Relaxed crystal structures

GaGe2 (I41/amd), relaxed in r2SCAN:
{"group": "I4_1/amd", "origin": 1, "cell": {"a": 3.937, "c": 17.894}, "sites": [["Ga", "4a", 0, 0, 0], ["Ge", "8e", 0, 0, 0.3356]]}

AlGe2 (P42/ncm), relaxed in r2SCAN:
{"group": "P4_2/ncm", "origin": 2, "cell": {"a": 5.103, "c": 10.834}, "sites": [["Al", "4b", 0.75, 0.25, 0.75], ["Ge", "8i", 0.082, 0.082, 0.0974]]}

GaGe2 (P42/ncm), relaxed in r2SCAN:
{"group": "P4_2/ncm", "origin": 2, "cell": {"a": 5.105, "c": 10.719}, "sites": [["Ga", "4b", 0.75, 0.25, 0.75], ["Ge", "8i", 0.082, 0.082, 0.0989]]}

GaGe2 (Imm2), relaxed in r2SCAN:
{"group": "Imm2", "cell": {"a": 3.763, "b": 12.154, "c": 6.052}, "sites": [["Ga", "4d", 0, 0.3355, 0], ["Ge", "2a", 0, 0, -0.0073], ["Ge", "2b", 0, 0.5, 0.2385], ["Ge", "4d", 0, 0.1658, 0.2238]]}

NaGe2 (I41/amd), relaxed in r2SCAN:
{"group": "I4_1/amd", "origin": 1, "cell": {"a": 4.586, "c": 13.688}, "sites": [["Na", "4a", 0, 0, 0], ["Ge", "8e", 0, 0, 0.4098]]}

RaGe2 (I41/amd), relaxed in r2SCAN:
{"group": "I4_1/amd", "origin": 1, "cell": {"a": 4.926, "c": 14.988}, "sites": [["Ra", "4a", 0, 0, 0], ["Ge", "8e", 0, 0, 0.4183]]}
